Relaxed crystal structures

TaIr3 (P63/mmc), relaxed in r2SCAN:
{"group": "P6_3/mmc", "cell": {"a": 5.541, "c": 4.455}, "sites": [["Ta", "2c", "1/3", "2/3", 0.25], ["Ir", "6h", 0.8359, 0.6718, 0.25]]}

Ta2Os3Ir3 (P63/mmc), relaxed in r2SCAN:
{"group": "P6_3/mmc", "cell": {"a": 5.536, "c": 8.949}, "sites": [["Ta", "2a", 0, 0, 0], ["Ta", "2c", "1/3", "2/3", 0.25], ["Ir", "6g", 0.5, 0, 0], ["Os", "6h", 0.833, 0.666, 0.25]]}

TaOsIr (P63/mmc), relaxed in r2SCAN:
{"group": "P6_3/mmc", "cell": {"a": 8.459, "c": 4.453}, "sites": [["Os", "6h", 0.1091, 0.2182, 0.25], ["Ir", "6h", 0.4395, 0.879, 0.25], ["Ta", "6h", 0.7882, 0.5764, 0.25]]}

TaIr3 (P63/mmc), relaxed in r2SCAN:
{"group": "P6_3/mmc", "cell": {"a": 5.527, "c": 8.962}, "sites": [["Ta", "2a", 0, 0, 0], ["Ta", "2c", "1/3", "2/3", 0.25], ["Ir", "6g", 0.5, 0, 0], ["Ir", "6h", 0.83, 0.66, 0.25]]}

TaReIr (P63/mmc), relaxed in r2SCAN:
{"group": "P6_3/mmc", "cell": {"a": 8.435, "c": 4.538}, "sites": [["Re", "6h", 0.1092, 0.2184, 0.25], ["Ir", "6h", 0.4406, 0.8812, 0.25], ["Ta", "6h", 0.7839, 0.5678, 0.25]]}

TaRe3 (P63/mmc), no spin, relaxed in r2SCAN:
{"group": "P6_3/mmc", "cell": {"a": 5.56, "c": 4.646}, "sites": [["Ta", "2c", "1/3", "2/3", 0.25], ["Re", "6h", 0.8346, 0.6692, 0.25]]}

Ta2Ir (P63/mmc), relaxed in r2SCAN:
{"group": "P6_3/mmc", "cell": {"a": 4.689, "c": 5.312}, "sites": [["Ta", "2a", 0, 0, 0], ["Ta", "2d", "1/3", "2/3", 0.75], ["Ir", "2c", "1/3", "2/3", 0.25]]}

TaIr2 (P63/mmc), relaxed in r2SCAN:
{"group": "P6_3/mmc", "cell": {"a": 8.465, "c": 4.425}, "sites": [["Ir", "6h", 0.1096, 0.2192, 0.25], ["Ir", "6h", 0.4438, 0.8876, 0.25], ["Ta", "6h", 0.7853, 0.5706, 0.25]]}

TaWOs3Ir3 (P63/mmc), relaxed in r2SCAN:
{"group": "P6_3/mmc", "cell": {"a": 5.514, "c": 8.906}, "sites": [["Ta", "2a", 0, 0, 0], ["W", "2c", "1/3", "2/3", 0.25], ["Ir", "6g", 0.5, 0, 0], ["Os", "6h", 0.8324, 0.6648, 0.25]]}
